Relaxed structures from a DFT study of CF4 adsorbed on hydroxylated α-Al2O3(0001), with 15.3 bridging OH per nm²

They can include metastable forms and reference structures, such as a clean host or a free molecule. Learned potentials proposed many of the starting structures, and made any amorphous part.

A slab (Al49CF4H21O84), relaxed in r2SCAN+rVV10 with the first 35 atoms held:
159
Lattice="12.5758 0 0 -6.2879 10.891 0 0 0 24" pbc="T T F"
Al 0.001 0 5
Al 8.085 1.556 5
Al 3.594 3.112 5
Al -0.897 4.668 5
Al 7.187 6.224 5
Al 2.696 7.78 5
Al -1.796 9.335 5
O 11.002 0.59 5.137
O 1.299 1.069 5.137
O 3.871 1.453 5.137
O 6.511 2.146 5.137
O 9.383 2.625 5.137
O -0.621 3.009 5.137
O 2.019 3.702 5.137
O 4.892 4.181 5.137
O 7.464 4.565 5.137
O -2.472 5.258 5.137
O 0.401 5.737 5.137
O 2.972 6.121 5.137
O 5.612 6.814 5.137
O -4.091 7.293 5.137
O -1.519 7.677 5.137
O 1.121 8.369 5.137
O 3.994 8.848 5.137
O 6.565 9.233 5.137
O -3.37 9.925 5.137
O -0.498 10.404 5.137
O 2.074 10.789 5.137
Al 5.391 1.038 6.002
Al 0.899 2.594 6.002
Al 8.984 4.149 6.002
Al 4.492 5.705 6.002
Al 0.001 7.261 6.002
Al -4.49 8.817 6.002
Al 3.594 10.373 6.002
Al 2.696 0.519 6.281
Al 10.78 2.075 6.281
Al 6.289 3.631 6.281
Al 1.797 5.187 6.281
Al -2.694 6.743 6.281
Al 5.39 8.299 6.281
Al 0.899 9.854 6.281
O 4.275 0.066 7.281
O 6.789 0.559 7.278
O 9.598 0.933 7.279
O -0.216 1.621 7.281
O 2.298 2.115 7.278
O 5.106 2.489 7.279
O 7.868 3.177 7.281
O 10.382 3.671 7.278
O 0.615 4.045 7.279
O 3.377 4.733 7.281
O 5.891 5.227 7.278
O 8.699 5.601 7.279
O -1.115 6.289 7.28
O 1.399 6.783 7.278
O 4.208 7.157 7.279
O 6.97 7.845 7.281
O -3.092 8.339 7.278
O -0.283 8.712 7.279
O 2.479 9.401 7.281
O 4.992 9.894 7.278
O -4.775 10.268 7.279
Al -0.897 4.666 8.15
Al 0.001 -0.001 8.151
Al 8.086 1.554 8.151
Al 3.595 3.11 8.151
Al 7.188 6.222 8.151
Al 2.696 7.778 8.151
Al -1.795 9.334 8.151
Al 5.387 1.038 8.612
Al 0.896 2.594 8.611
Al 8.98 4.15 8.611
Al 4.489 5.706 8.612
Al -0.002 7.262 8.611
Al -4.494 8.818 8.612
Al 3.591 10.374 8.612
O 8.36 0.121 9.464
O 11.185 0.478 9.468
O 1.112 0.965 9.466
O 3.869 1.677 9.464
O 6.694 2.034 9.468
O 9.196 2.521 9.467
O -0.623 3.232 9.462
O 2.204 3.59 9.467
O 4.705 4.077 9.466
O 7.462 4.788 9.464
O -2.289 5.145 9.467
O 0.214 5.631 9.464
O 2.97 6.344 9.463
O 5.796 6.701 9.468
O 8.298 7.188 9.466
O -1.522 7.9 9.463
O 1.305 8.257 9.468
O 3.807 8.744 9.467
O 6.563 9.456 9.464
O -3.187 9.814 9.468
O -0.685 10.3 9.467
Al 2.696 0.518 10.387
Al 10.78 2.074 10.387
Al 6.289 3.63 10.387
Al 1.798 5.185 10.386
Al -2.694 6.741 10.386
Al 5.391 8.297 10.387
Al 0.899 9.853 10.387
Al 12.553 0.021 10.722
Al 8.062 1.576 10.723
Al 3.571 3.132 10.722
Al -0.919 4.687 10.719
Al 7.165 6.244 10.723
Al 2.673 7.8 10.722
Al -1.819 9.355 10.722
O 6.938 0.443 11.61
O 9.604 1.1 11.569
O -0.423 1.542 11.629
O 2.447 1.999 11.611
H 0.33 2.157 11.648
O 5.113 2.655 11.568
O 7.662 3.098 11.629
O -2.044 3.557 11.611
O 0.622 4.21 11.563
O 3.17 4.653 11.629
O 6.04 5.111 11.611
O 8.706 5.768 11.569
O -1.317 6.213 11.62
O 1.547 6.667 11.608
H -0.565 6.83 11.629
O 4.214 7.322 11.568
O 6.764 7.765 11.629
O -2.946 8.224 11.607
H 7.517 8.38 11.648
O -0.278 8.877 11.566
O 2.271 9.32 11.63
O 5.141 9.778 11.61
O -4.769 10.435 11.568
O -2.22 10.876 11.63
H 4.822 0.6 11.65
H 8.415 3.712 11.651
H 3.923 5.269 11.651
H 3.024 9.935 11.652
H 7.333 0.156 12.437
H 2.846 1.712 12.436
H -1.645 3.271 12.436
H 6.439 4.825 12.436
H 1.936 6.383 12.438
H -2.567 7.946 12.443
H 5.539 9.492 12.436
H 9.771 1.361 12.474
H 5.28 2.916 12.473
H 0.795 4.452 12.472
H 8.869 6.033 12.474
H 4.381 7.582 12.473
H -0.108 9.125 12.474
H -4.602 10.696 12.473
F -0.876 4.925 14.334
F -0.279 7.006 14.273
F -2.377 6.489 14.437
C -1.142 6.143 14.778
F -1.046 6.152 16.101

A slab (Al49CF4H21O84), relaxed in r2SCAN+rVV10 with the first 35 atoms held:
159
Lattice="12.5758 0 0 -6.2879 10.891 0 0 0 24" pbc="T T F"
Al 0.001 0 5
Al 8.085 1.556 5
Al 3.594 3.112 5
Al -0.897 4.668 5
Al 7.187 6.224 5
Al 2.696 7.78 5
Al -1.796 9.335 5
O 11.002 0.59 5.137
O 1.299 1.069 5.137
O 3.871 1.453 5.137
O 6.511 2.146 5.137
O 9.383 2.625 5.137
O -0.621 3.009 5.137
O 2.019 3.702 5.137
O 4.892 4.181 5.137
O 7.464 4.565 5.137
O -2.472 5.258 5.137
O 0.401 5.737 5.137
O 2.972 6.121 5.137
O 5.612 6.814 5.137
O -4.091 7.293 5.137
O -1.519 7.677 5.137
O 1.121 8.369 5.137
O 3.994 8.848 5.137
O 6.565 9.233 5.137
O -3.37 9.925 5.137
O -0.498 10.404 5.137
O 2.074 10.789 5.137
Al 5.391 1.038 6.002
Al 0.899 2.594 6.002
Al 8.984 4.149 6.002
Al 4.492 5.705 6.002
Al 0.001 7.261 6.002
Al -4.49 8.817 6.002
Al 3.594 10.373 6.002
Al 2.696 0.519 6.281
Al 10.78 2.075 6.281
Al 6.289 3.631 6.281
Al 1.797 5.187 6.281
Al -2.694 6.743 6.281
Al 5.39 8.299 6.281
Al 0.899 9.854 6.281
O 4.275 0.066 7.281
O 6.789 0.559 7.278
O 9.598 0.933 7.279
O -0.216 1.621 7.281
O 2.297 2.115 7.277
O 5.107 2.489 7.278
O 7.869 3.177 7.281
O 10.382 3.671 7.278
O 0.615 4.045 7.279
O 3.377 4.733 7.28
O 5.891 5.227 7.278
O 8.7 5.601 7.279
O -1.114 6.289 7.28
O 1.399 6.783 7.278
O 4.208 7.156 7.279
O 6.97 7.845 7.281
O -3.092 8.338 7.278
O -0.283 8.712 7.279
O 2.479 9.401 7.28
O 4.992 9.894 7.278
O -4.775 10.268 7.279
Al 3.594 3.11 8.149
Al 8.086 1.554 8.151
Al -0.897 4.666 8.151
Al 7.188 6.222 8.151
Al 2.696 7.778 8.151
Al -1.795 9.334 8.151
Al -6.286 10.89 8.151
Al 5.388 1.038 8.611
Al 0.896 2.594 8.611
Al 8.981 4.15 8.611
Al 4.489 5.706 8.611
Al -0.002 7.262 8.611
Al -4.494 8.818 8.612
Al 3.591 10.373 8.612
O 8.36 0.121 9.464
O 11.186 0.478 9.468
O 1.112 0.965 9.466
O 3.868 1.676 9.462
O 6.695 2.034 9.467
O 9.197 2.521 9.466
O -0.622 3.232 9.464
O 2.203 3.589 9.467
O 4.706 4.075 9.464
O 7.462 4.788 9.463
O -2.288 5.145 9.468
O 0.214 5.632 9.466
O 2.97 6.344 9.463
O 5.796 6.701 9.467
O 8.299 7.188 9.466
O -1.521 7.9 9.464
O 1.305 8.258 9.468
O 3.807 8.744 9.467
O 6.564 9.456 9.464
O -3.187 9.813 9.468
O -0.684 10.3 9.466
Al 2.696 0.518 10.387
Al 10.781 2.074 10.387
Al 6.29 3.629 10.386
Al 1.798 5.185 10.385
Al -2.693 6.741 10.387
Al 5.391 8.297 10.387
Al 0.9 9.853 10.387
Al 12.554 0.02 10.723
Al 8.063 1.576 10.722
Al 3.572 3.131 10.719
Al -0.92 4.688 10.722
Al 7.165 6.244 10.722
Al 2.673 7.8 10.723
Al -1.819 9.356 10.722
O 6.939 0.444 11.611
H 4.822 0.601 11.648
O 9.604 1.099 11.568
O -0.422 1.542 11.629
O 2.448 2.001 11.61
O 5.114 2.654 11.563
O 7.661 3.097 11.629
O -2.044 3.555 11.611
O 0.622 4.212 11.569
O 3.175 4.656 11.62
O 6.038 5.111 11.607
H 3.927 5.273 11.629
O 8.706 5.766 11.568
O -1.32 6.209 11.628
O 1.546 6.668 11.607
H -0.567 6.824 11.648
O 4.214 7.321 11.566
O 6.763 7.764 11.629
O -2.943 8.222 11.61
O -0.278 8.88 11.568
O 2.272 9.32 11.629
O 5.141 9.778 11.61
O -4.768 10.435 11.568
O -2.22 10.877 11.628
H 0.331 2.156 11.65
H 8.414 3.713 11.65
H 7.516 8.379 11.651
H 3.026 9.935 11.65
H 7.337 0.157 12.436
H 2.845 1.715 12.436
H -1.646 3.269 12.436
H 6.427 4.827 12.438
H 1.925 6.389 12.443
H -2.545 7.936 12.436
H 5.536 9.491 12.437
H 9.772 1.359 12.473
H 5.286 2.895 12.472
H 0.785 4.476 12.474
H 8.873 6.025 12.473
H 4.386 7.567 12.474
H -0.11 9.139 12.473
H -4.6 10.695 12.473
F 3.593 3.33 14.334
F 4.239 5.397 14.285
F 2.128 4.928 14.439
C 3.354 4.552 14.783
F 3.445 4.552 16.106

A slab (Al49CF4H21O84), relaxed in r2SCAN+rVV10 with the first 35 atoms held:
159
Lattice="12.5758 0 0 -6.2879 10.891 0 0 0 24" pbc="T T F"
Al 0.001 0 5
Al 8.085 1.556 5
Al 3.594 3.112 5
Al -0.897 4.668 5
Al 7.187 6.224 5
Al 2.696 7.78 5
Al -1.796 9.335 5
O 11.002 0.59 5.137
O 1.299 1.069 5.137
O 3.871 1.453 5.137
O 6.511 2.146 5.137
O 9.383 2.625 5.137
O -0.621 3.009 5.137
O 2.019 3.702 5.137
O 4.892 4.181 5.137
O 7.464 4.565 5.137
O -2.472 5.258 5.137
O 0.401 5.737 5.137
O 2.972 6.121 5.137
O 5.612 6.814 5.137
O -4.091 7.293 5.137
O -1.519 7.677 5.137
O 1.121 8.369 5.137
O 3.994 8.848 5.137
O 6.565 9.233 5.137
O -3.37 9.925 5.137
O -0.498 10.404 5.137
O 2.074 10.789 5.137
Al 5.391 1.038 6.002
Al 0.899 2.594 6.002
Al 8.984 4.149 6.002
Al 4.492 5.705 6.002
Al 0.001 7.261 6.002
Al -4.49 8.817 6.002
Al 3.594 10.373 6.002
Al 2.696 0.519 6.281
Al 10.78 2.075 6.281
Al 6.289 3.631 6.281
Al 1.797 5.187 6.281
Al -2.694 6.743 6.281
Al 5.39 8.299 6.281
Al 0.899 9.854 6.281
O 4.275 0.066 7.281
O 6.789 0.559 7.278
O 9.598 0.933 7.279
O -0.216 1.621 7.281
O 2.297 2.115 7.278
O 5.106 2.489 7.279
O 7.868 3.177 7.281
O 10.382 3.671 7.278
O 0.615 4.045 7.279
O 3.377 4.733 7.281
O 5.89 5.227 7.278
O 8.699 5.601 7.279
O -1.115 6.289 7.28
O 1.399 6.783 7.278
O 4.208 7.156 7.28
O 6.97 7.845 7.281
O -3.092 8.338 7.278
O -0.283 8.712 7.279
O 2.478 9.401 7.281
O 4.992 9.894 7.279
O -4.775 10.268 7.279
Al 8.086 1.554 8.152
Al 3.594 3.11 8.151
Al -0.897 4.666 8.15
Al 7.187 6.222 8.151
Al 2.696 7.778 8.152
Al -1.795 9.334 8.151
Al -6.287 10.89 8.151
Al 5.387 1.038 8.612
Al 0.896 2.594 8.611
Al 8.98 4.15 8.612
Al 4.489 5.706 8.612
Al -0.003 7.262 8.611
Al -4.494 8.818 8.612
Al 3.59 10.373 8.612
O 8.36 0.121 9.464
O 11.185 0.478 9.469
O 1.112 0.965 9.467
O 3.869 1.677 9.464
O 6.694 2.034 9.469
O 9.196 2.521 9.467
O -0.624 3.232 9.463
O 2.203 3.589 9.467
O 4.705 4.076 9.467
O 7.461 4.788 9.464
O -2.289 5.145 9.468
O 0.214 5.631 9.465
O 2.97 6.344 9.464
O 5.796 6.701 9.469
O 8.298 7.188 9.466
O -1.522 7.9 9.463
O 1.304 8.257 9.468
O 3.806 8.744 9.467
O 6.563 9.456 9.464
O -3.187 9.814 9.467
O -0.685 10.3 9.467
Al 2.696 0.518 10.387
Al 10.78 2.074 10.387
Al 6.289 3.629 10.387
Al 1.797 5.185 10.386
Al -2.694 6.741 10.387
Al 5.39 8.297 10.387
Al 0.899 9.853 10.388
Al 12.553 0.02 10.723
Al 8.062 1.576 10.723
Al 3.571 3.132 10.723
Al -0.919 4.687 10.72
Al 7.164 6.244 10.723
Al 2.672 7.799 10.723
Al -1.82 9.356 10.722
O 6.937 0.443 11.61
O 9.604 1.1 11.569
O -0.423 1.542 11.629
O 2.446 1.999 11.61
H 0.33 2.157 11.648
O 5.112 2.655 11.568
O 7.661 3.097 11.63
O -2.043 3.557 11.613
O 0.622 4.209 11.563
O 3.169 4.653 11.629
O 6.04 5.111 11.611
O 8.707 5.767 11.568
O -1.317 6.212 11.623
O 1.545 6.667 11.609
H -0.564 6.829 11.631
O 4.214 7.322 11.568
O 6.763 7.765 11.629
O -2.947 8.224 11.606
H 7.517 8.379 11.649
O -0.278 8.877 11.567
O 2.271 9.32 11.63
O 5.141 9.778 11.611
O -4.769 10.435 11.568
O -2.22 10.876 11.629
H 4.821 0.6 11.65
H 8.414 3.712 11.651
H 3.921 5.269 11.651
H 3.024 9.935 11.651
H 7.331 0.156 12.438
H 2.844 1.714 12.436
H -1.643 3.267 12.436
H 6.437 4.825 12.437
H 1.931 6.381 12.44
H -2.561 7.952 12.442
H 5.538 9.492 12.437
H 9.77 1.36 12.474
H 5.279 2.915 12.474
H 0.793 4.459 12.47
H 8.873 6.021 12.475
H 4.382 7.579 12.474
H -0.112 9.127 12.475
H -4.602 10.696 12.473
F -2.236 5.501 14.419
F -0.075 5.653 14.359
F -1.288 7.449 14.359
C -1.189 6.207 14.811
F -1.152 6.233 16.136

A slab (Al49CF4H21O84), relaxed in r2SCAN+rVV10 with the first 35 atoms held:
159
Lattice="12.5758 0 0 -6.2879 10.891 0 0 0 24" pbc="T T F"
Al 0.001 0 5
Al 8.085 1.556 5
Al 3.594 3.112 5
Al -0.897 4.668 5
Al 7.187 6.224 5
Al 2.696 7.78 5
Al -1.796 9.335 5
O 11.002 0.59 5.137
O 1.299 1.069 5.137
O 3.871 1.453 5.137
O 6.511 2.146 5.137
O 9.383 2.625 5.137
O -0.621 3.009 5.137
O 2.019 3.702 5.137
O 4.892 4.181 5.137
O 7.464 4.565 5.137
O -2.472 5.258 5.137
O 0.401 5.737 5.137
O 2.972 6.121 5.137
O 5.612 6.814 5.137
O -4.091 7.293 5.137
O -1.519 7.677 5.137
O 1.121 8.369 5.137
O 3.994 8.848 5.137
O 6.565 9.233 5.137
O -3.37 9.925 5.137
O -0.498 10.404 5.137
O 2.074 10.789 5.137
Al 5.391 1.038 6.002
Al 0.899 2.594 6.002
Al 8.984 4.149 6.002
Al 4.492 5.705 6.002
Al 0.001 7.261 6.002
Al -4.49 8.817 6.002
Al 3.594 10.373 6.002
Al 2.696 0.519 6.281
Al 10.78 2.075 6.281
Al 6.289 3.631 6.281
Al 1.797 5.187 6.281
Al -2.694 6.743 6.281
Al 5.39 8.299 6.281
Al 0.899 9.854 6.281
O 4.276 0.066 7.281
O 6.789 0.559 7.278
O 9.598 0.933 7.279
O -0.216 1.621 7.281
O 2.297 2.115 7.278
O 5.107 2.489 7.279
O 7.868 3.177 7.281
O 10.382 3.671 7.278
O 0.615 4.045 7.278
O 3.377 4.733 7.281
O 5.891 5.227 7.278
O 8.699 5.601 7.279
O -1.114 6.289 7.28
O 1.399 6.783 7.278
O 4.208 7.156 7.279
O 6.97 7.845 7.281
O -3.092 8.339 7.278
O -0.283 8.712 7.279
O 2.479 9.401 7.28
O 4.992 9.894 7.278
O -4.775 10.268 7.279
Al -0.897 4.666 8.15
Al 8.086 1.554 8.151
Al 3.595 3.11 8.151
Al 7.188 6.222 8.151
Al 2.696 7.778 8.151
Al -1.795 9.334 8.151
Al -6.287 10.89 8.151
Al 5.387 1.038 8.612
Al 0.896 2.594 8.611
Al 8.98 4.15 8.611
Al 4.489 5.706 8.612
Al -0.002 7.262 8.611
Al -4.494 8.818 8.611
Al 3.591 10.373 8.612
O 8.36 0.121 9.464
O 11.185 0.478 9.468
O 1.112 0.965 9.466
O 3.869 1.677 9.464
O 6.694 2.034 9.468
O 9.196 2.521 9.466
O -0.623 3.232 9.463
O 2.204 3.59 9.467
O 4.705 4.077 9.466
O 7.462 4.788 9.464
O -2.289 5.145 9.467
O 0.214 5.631 9.465
O 2.97 6.344 9.463
O 5.796 6.701 9.468
O 8.298 7.188 9.466
O -1.522 7.9 9.463
O 1.305 8.257 9.468
O 3.807 8.744 9.466
O 6.563 9.456 9.464
O -3.187 9.814 9.468
O -0.684 10.3 9.467
Al 2.696 0.518 10.387
Al 10.78 2.074 10.387
Al 6.289 3.63 10.387
Al 1.798 5.185 10.386
Al -2.694 6.741 10.386
Al 5.391 8.297 10.387
Al 0.899 9.853 10.387
Al 12.553 0.021 10.722
Al 8.062 1.576 10.723
Al 3.571 3.132 10.722
Al -0.919 4.687 10.72
Al 7.165 6.244 10.722
Al 2.673 7.799 10.722
Al -1.819 9.356 10.722
O 6.938 0.443 11.61
O 9.604 1.1 11.569
O -0.423 1.542 11.628
O 2.447 2 11.611
H 0.33 2.157 11.648
O 5.113 2.655 11.568
O 7.662 3.098 11.629
O -2.044 3.557 11.611
O 0.622 4.21 11.564
O 3.17 4.653 11.629
O 6.041 5.111 11.611
O 8.706 5.768 11.569
O -1.317 6.213 11.62
O 1.547 6.667 11.608
H -0.565 6.83 11.629
O 4.214 7.322 11.568
O 6.764 7.765 11.628
O -2.946 8.224 11.607
H 7.517 8.38 11.648
O -0.277 8.877 11.566
O 2.271 9.32 11.629
O 5.141 9.778 11.61
O -4.769 10.435 11.568
O -2.22 10.877 11.629
H 4.822 0.6 11.65
H 8.415 3.712 11.65
H 3.922 5.269 11.65
H 3.025 9.935 11.651
H 7.333 0.156 12.437
H 2.845 1.713 12.436
H -1.646 3.271 12.436
H 6.439 4.825 12.436
H 1.936 6.383 12.438
H -2.567 7.946 12.443
H 5.538 9.492 12.436
H 9.772 1.36 12.474
H 5.28 2.916 12.473
H 0.794 4.453 12.473
H 8.868 6.034 12.474
H 4.382 7.581 12.473
H -0.108 9.126 12.474
H -4.603 10.697 12.473
F -0.904 4.923 14.342
F -0.287 6.998 14.287
F -2.391 6.501 14.434
C -1.162 6.143 14.784
F -1.077 6.149 16.108
